Relaxed structures: P-3m1 La2O2S(0001) on Fm-3m K2SiF6(111)

7 cells of La2O2S(0001) on 4 of K2SiF6(111), with [1-540] along [10-1]; the film is strained by +4.5% and +4.5% in the plane and −3.8% along its normal. The learned potential PET-MAD placed the film on the substrate, for up to three pairs of terminations. DFT then relaxed up to 6 Å on each side of the interface, with the rest of the substrate held and the rest of the film rigid, and the same atoms of each slab alone.

The interface (96 F, 32 K, 42 La, 42 O, 21 S and 16 Si atoms), relaxed in r2SCAN+rVV10:
249
Lattice="11.179 0 0 -5.5895 9.6813 0 0 0 50.4" pbc="T T F"
K -0.003 3.221 6.869
K 5.587 3.221 6.869
K -2.798 8.062 6.869
K 2.792 8.062 6.869
F 1.201 0.691 6.973
F 4.378 0.693 6.974
F 6.791 0.691 6.973
F 9.968 0.693 6.974
F 2.79 3.443 6.973
F 8.379 3.443 6.973
F -1.593 5.531 6.973
F 1.584 5.533 6.974
F 3.996 5.531 6.973
F 7.173 5.533 6.974
F -0.005 8.284 6.973
F 5.584 8.284 6.973
Si 2.791 4.837 7.929
Si 8.38 4.837 7.929
Si -0.004 9.677 7.929
Si 5.585 9.677 7.929
F -0.004 1.377 8.922
F 5.586 1.377 8.922
F -1.604 4.145 8.923
F 1.594 4.147 8.923
F 3.986 4.145 8.923
F 7.184 4.147 8.923
F -2.798 6.218 8.922
F 2.791 6.218 8.922
F -4.398 8.986 8.923
F -1.2 8.987 8.923
F 1.191 8.986 8.923
F 4.389 8.987 8.923
K 2.792 1.609 9.137
K 8.382 1.609 9.137
K -0.002 6.449 9.137
K 5.587 6.449 9.137
K 0 0 11.43
K 5.589 0 11.43
K -2.795 4.841 11.43
K 2.795 4.841 11.43
F 2.795 0.226 11.59
F 8.384 0.226 11.59
F 1.593 2.307 11.59
F 3.996 2.307 11.59
F 7.183 2.307 11.59
F 9.586 2.307 11.59
F 0 5.067 11.59
F 5.59 5.067 11.59
F -1.201 7.148 11.59
F 1.201 7.148 11.59
F 4.388 7.148 11.59
F 6.791 7.148 11.59
Si 2.795 1.614 12.571
Si 8.384 1.614 12.571
Si 0 6.454 12.571
Si 5.59 6.454 12.571
F 1.593 0.92 13.552
F 3.996 0.92 13.552
F 7.183 0.92 13.552
F 9.586 0.92 13.552
F 2.795 3.001 13.552
F 8.384 3.001 13.552
F -1.201 5.761 13.552
F 1.201 5.761 13.552
F 4.388 5.761 13.552
F 6.791 5.761 13.552
F 0 7.841 13.552
F 5.59 7.841 13.552
K 0 3.227 13.712
K 5.59 3.227 13.712
K -2.795 8.068 13.712
K 2.795 8.068 13.712
K 2.795 1.614 15.994
K 8.384 1.614 15.994
K 0 6.454 15.994
K 5.59 6.454 15.994
F 0 1.84 16.154
F 5.59 1.84 16.154
F -1.201 3.921 16.154
F 1.201 3.921 16.154
F 4.388 3.921 16.154
F 6.791 3.921 16.154
F -2.795 6.681 16.154
F 2.795 6.681 16.154
F -3.996 8.761 16.154
F -1.593 8.761 16.154
F 1.593 8.761 16.154
F 3.996 8.761 16.154
Si 0 3.227 17.135
Si 5.59 3.227 17.135
Si -2.795 8.068 17.135
Si 2.795 8.068 17.135
F -1.201 2.534 18.116
F 1.201 2.534 18.116
F 4.388 2.534 18.116
F 6.791 2.534 18.116
F 0 4.614 18.116
F 5.59 4.614 18.116
F -3.996 7.374 18.116
F -1.593 7.374 18.116
F 1.593 7.374 18.116
F 3.996 7.374 18.116
F -2.795 9.455 18.116
F 2.795 9.455 18.116
K 0 0 18.276
K 5.589 0 18.276
K -2.795 4.841 18.276
K 2.795 4.841 18.276
F 6.786 0.615 20.624
F 10.057 0.729 20.625
K 5.569 3.213 20.564
K 0.002 3.26 20.565
F 8.323 3.504 20.627
K -2.791 8.07 20.594
K 2.827 8.056 20.564
F 1.285 0.658 20.742
F 7.181 5.624 20.738
F -0.068 8.247 20.737
F 4.396 0.652 20.79
F -1.628 5.555 20.791
F 5.631 8.323 20.793
F 2.947 3.478 21.022
F 1.545 5.396 21.025
F 3.907 5.652 21.021
Si 0.018 0.077 21.715
Si 8.319 4.82 21.714
Si 0.061 9.634 21.712
Si 2.802 4.842 22.029
F 5.741 1.36 22.629
F 0.028 1.526 22.557
F -1.688 4.039 22.632
F 7.058 4.106 22.557
F 1.31 8.9 22.555
F 4.343 9.133 22.631
K 8.386 1.617 22.669
K 2.907 1.552 22.832
F -2.837 6.132 22.8
K -0.1 6.397 22.831
K 5.596 6.58 22.829
F -1.086 8.999 22.8
F -4.449 9.083 22.804
F 1.702 3.988 22.995
F 4.093 4.315 22.992
F 2.614 6.222 22.995
O 4.01 2.195 25.174
O -0.083 5.129 25.174
O 4.504 7.207 25.173
O -0.503 1.332 25.423
O 7.511 3.723 25.421
O -2.777 8.07 25.367
O 1.432 9.472 25.419
La 4.512 0.065 25.849
La 0.836 3.176 25.774
La 5.244 3.964 25.773
La 2.355 7.388 25.772
La 6.099 8.705 25.849
La -2.177 5.759 25.85
La 8.403 1.615 26.101
S 2.812 4.843 27.532
S 2.047 0.754 27.726
S 6.735 6.224 27.725
S -0.346 7.551 27.725
S 5.974 2.022 27.816
S -1.212 3.515 27.817
S 3.674 8.991 27.817
La -0.359 1.162 29.626
La 3.59 2.53 29.603
La 7.586 3.938 29.626
La 0.419 5.326 29.603
La 4.426 6.674 29.603
La -2.777 8.07 29.596
La 1.21 9.43 29.626
O 4.409 0.232 30.214
O 8.402 1.615 30.214
O 1.215 2.998 30.214
O 5.208 4.381 30.214
O -1.979 5.764 30.214
O 2.014 7.147 30.214
O 6.006 8.53 30.214
O -0.383 1.157 31.937
O 3.61 2.54 31.937
O 7.602 3.923 31.937
O 0.416 5.306 31.937
O 4.408 6.689 31.937
O -2.778 8.072 31.937
O 1.214 9.455 31.937
La 4.41 0.234 32.539
La 8.402 1.617 32.539
La 1.216 3 32.539
La 5.208 4.383 32.539
La -1.978 5.766 32.539
La 2.014 7.149 32.539
La 6.007 8.532 32.539
S 2.014 0.694 34.408
S 6.006 2.077 34.408
S -1.18 3.46 34.408
S 2.812 4.843 34.408
S 6.805 6.226 34.408
S -0.382 7.609 34.408
S 3.611 8.992 34.408
La -0.381 1.155 36.279
La 3.611 2.538 36.279
La 7.604 3.921 36.279
La 0.417 5.304 36.279
La 4.41 6.687 36.279
La -2.777 8.07 36.279
La 1.216 9.453 36.279
O 4.409 0.232 36.881
O 8.402 1.615 36.881
O 1.215 2.998 36.881
O 5.208 4.381 36.881
O -1.979 5.764 36.881
O 2.014 7.147 36.881
O 6.006 8.53 36.881
O -0.383 1.157 38.604
O 3.61 2.54 38.604
O 7.602 3.923 38.604
O 0.416 5.306 38.604
O 4.408 6.689 38.604
O -2.778 8.072 38.604
O 1.214 9.455 38.604
La 4.401 0.229 39.207
La 8.394 1.612 39.207
La 1.207 2.995 39.207
La 5.2 4.378 39.207
La -1.987 5.761 39.207
La 2.006 7.144 39.207
La 5.998 8.527 39.207
S 2.008 0.693 41.102
S 6.001 2.076 41.102
S -1.186 3.459 41.102
S 2.807 4.842 41.102
S 6.799 6.225 41.102
S -0.387 7.608 41.102
S 3.605 8.991 41.102
La -0.388 1.15 43
La 3.604 2.533 43
La 7.597 3.916 43
La 0.41 5.299 43
La 4.403 6.682 43
La -2.784 8.065 43
La 1.209 9.448 43
O 4.404 0.228 43.512
O 8.396 1.611 43.512
O 1.21 2.994 43.512
O 5.202 4.377 43.512
O -1.984 5.76 43.512
O 2.008 7.143 43.512
O 6 8.526 43.512

The strained slab of P-3m1 La2O2S(0001) alone (42 La, 42 O and 21 S atoms), relaxed in r2SCAN+rVV10:
105
Lattice="11.179 0 0 -5.5895 9.6813 0 0 0 32" pbc="T T F"
O 4.113 2.337 6.889
O 0.005 4.974 6.891
O 4.341 7.203 6.894
O -0.452 1.24 7.033
O 7.57 3.812 7.033
O -2.774 8.066 7
O 1.334 9.47 7.033
La 4.46 0.168 7.522
La 8.407 1.613 7.539
La 0.905 3.056 7.55
La 5.319 4.08 7.548
La -2.05 5.757 7.522
La 6.046 8.596 7.522
La 2.228 7.385 7.551
S 2.817 4.839 9.3
S 2.042 0.729 9.406
S 6.767 6.224 9.408
S -0.354 7.568 9.407
S 6.036 2.032 9.481
S -1.224 3.458 9.482
S 3.641 9.031 9.481
La -0.371 1.156 11.307
La 3.604 2.532 11.292
La 7.603 3.921 11.307
La 0.424 5.313 11.292
La 4.424 6.677 11.292
La -2.772 8.068 11.287
La 1.221 9.445 11.307
O 4.415 0.229 11.902
O 8.407 1.612 11.902
O 1.221 2.996 11.902
O 5.213 4.379 11.902
O -1.973 5.762 11.902
O 2.019 7.145 11.902
O 6.012 8.528 11.902
O -0.377 1.154 13.625
O 3.615 2.537 13.625
O 7.607 3.92 13.625
O 0.421 5.303 13.625
O 4.413 6.686 13.625
O -2.773 8.069 13.625
O 1.219 9.452 13.625
La 4.415 0.231 14.227
La 8.408 1.614 14.227
La 1.221 2.997 14.227
La 5.214 4.38 14.227
La -1.973 5.763 14.227
La 2.02 7.146 14.227
La 6.012 8.529 14.227
S 2.019 0.691 16.097
S 6.012 2.074 16.097
S -1.175 3.457 16.097
S 2.818 4.84 16.097
S 6.81 6.223 16.097
S -0.376 7.606 16.097
S 3.616 8.989 16.097
La -0.376 1.152 17.967
La 3.617 2.535 17.967
La 7.609 3.918 17.967
La 0.422 5.301 17.967
La 4.415 6.684 17.967
La -2.771 8.067 17.967
La 1.221 9.45 17.967
O 4.415 0.229 18.569
O 8.407 1.612 18.569
O 1.221 2.996 18.569
O 5.213 4.379 18.569
O -1.973 5.762 18.569
O 2.019 7.145 18.569
O 6.012 8.528 18.569
O -0.377 1.154 20.292
O 3.615 2.537 20.292
O 7.607 3.92 20.292
O 0.421 5.303 20.292
O 4.413 6.686 20.292
O -2.773 8.069 20.292
O 1.219 9.452 20.292
La 4.407 0.226 20.895
La 8.399 1.609 20.895
La 1.213 2.992 20.895
La 5.205 4.375 20.895
La -1.981 5.758 20.895
La 2.011 7.141 20.895
La 6.004 8.524 20.895
S 2.014 0.69 22.79
S 6.006 2.073 22.79
S -1.18 3.456 22.79
S 2.812 4.839 22.79
S 6.805 6.222 22.79
S -0.382 7.605 22.79
S 3.611 8.988 22.79
La -0.383 1.147 24.689
La 3.61 2.53 24.689
La 7.602 3.913 24.689
La 0.416 5.296 24.689
La 4.408 6.679 24.689
La -2.778 8.062 24.689
La 1.214 9.445 24.689
O 4.409 0.225 25.201
O 8.402 1.608 25.201
O 1.215 2.991 25.201
O 5.208 4.374 25.201
O -1.979 5.757 25.201
O 2.014 7.14 25.201
O 6.006 8.523 25.201
